Relaxed structures: P-3m1 Ta2C(01-11) on P42/mnm SnO2(101)

3 cells of Ta2C(01-11) on 2 of SnO2(101), with [1-101] along [1-1-1]; the film is strained by +2.1% and +2.0% in the plane and −1.2% along its normal. The learned potential PET-MAD placed the film on the substrate, for up to three pairs of terminations. DFT then relaxed up to 6 Å on each side of the interface, with the rest of the substrate held and the rest of the film rigid, and the same atoms of each slab alone.

The strained slab of P-3m1 Ta2C(01-11) alone (15 C and 30 Ta atoms), relaxed in r2SCAN+rVV10:
45
Lattice="4.7519 5.7317 0 -4.7519 5.7317 0 0 0 23.04" pbc="T T F"
C -3.744 4.803 6.743
C -0.577 4.803 6.743
C 2.591 4.803 6.743
Ta -2.16 3.315 6.843
Ta 1.008 3.315 6.843
Ta -0.576 9.046 6.843
Ta -2.161 6.283 7.071
Ta 1.007 6.283 7.071
Ta 4.175 6.283 7.071
Ta -3.744 4.613 9.056
Ta -0.576 4.613 9.056
Ta 2.592 4.613 9.056
C -2.16 6.157 9.196
C 1.008 6.157 9.196
C 4.176 6.157 9.196
Ta 1.008 1.975 9.36
Ta -0.576 7.707 9.36
Ta 2.592 7.707 9.36
Ta -2.16 5.941 11.351
Ta 1.008 5.941 11.351
Ta 4.176 5.941 11.351
C 1.008 1.747 11.522
C -0.576 7.479 11.522
C 2.591 7.479 11.522
Ta -0.577 3.285 11.692
Ta 2.591 3.285 11.692
Ta 1.007 9.017 11.692
Ta 1.006 1.523 13.695
Ta -0.578 7.255 13.695
Ta 2.59 7.255 13.695
C -0.577 3.069 13.865
C -2.161 8.801 13.865
C 1.007 8.801 13.865
Ta -2.161 4.604 13.961
Ta 1.007 4.604 13.961
Ta -0.577 10.336 13.961
Ta -0.578 2.975 15.965
Ta -2.162 8.707 15.965
Ta 1.006 8.707 15.965
Ta -3.741 5.924 16.2
Ta -0.574 5.924 16.2
Ta 2.595 5.924 16.2
C -2.159 4.467 16.259
C 1.009 4.467 16.259
C -0.576 10.198 16.259
